Relaxed surfaces of Ca2Ir2O7 (Fd-3m)

Miller indices refer to the conventional cell with roughly a = 10.3 Å. A slab's termination, or an adsorbate's site, needn't be the most stable one. Unless it was free, the lattice is the bulk crystal's, which may come from another functional.

A (111) slab with OH added as an adsorbate (Ca8HIr8O29), relaxed in r2SCAN with the first 22 atoms held:
46
Lattice="7.2052 0 0 -3.6026 6.2399 0 0 0 25.3128" pbc="T T F"
O -1.801 3.594 6.341
O -3.192 6.003 6.341
O -0.411 6.003 6.341
O 1.801 3.12 6.666
Ir -1.801 5.2 7.187
Ca 0.004 2.082 7.286
Ca 3.599 2.082 7.286
Ca 1.801 5.195 7.286
O 5.404 1.04 8.015
O 1.801 0.593 8.378
O -0.387 4.383 8.378
O 3.99 4.383 8.378
O 0.381 2.3 9.823
O 3.221 2.3 9.823
O 1.801 4.759 9.823
Ir 1.801 1.04 10.247
Ca 5.404 1.04 10.247
Ir 0 4.16 10.247
Ir 3.603 4.16 10.247
O -1.801 3.56 10.671
O -3.221 6.02 10.671
O -0.381 6.02 10.671
O 1.796 1.466 12.143
O 0.366 3.943 12.144
O 3.23 3.945 12.139
O 5.406 1.041 12.451
Ca -0.013 6.232 13.106
Ca 0.018 0.023 13.183
Ca -1.771 3.123 13.184
Ir 1.791 3.114 13.192
O -1.78 5.213 13.988
O 0.371 2.288 14.247
O 3.274 2.277 14.158
O 1.801 4.817 14.16
O 6.825 0.178 15.726
O 5.369 2.692 15.709
O 3.915 0.181 15.886
Ir 3.518 2.076 16.041
Ir 1.757 5.126 16.044
Ca -1.842 5.172 16.094
Ir -0.028 2.062 16.157
O 3.193 3.92 16.456
O 1.768 1.449 16.56
O 0.336 3.927 16.555
O -0.628 1.731 17.986
H 0.007 2.115 18.603
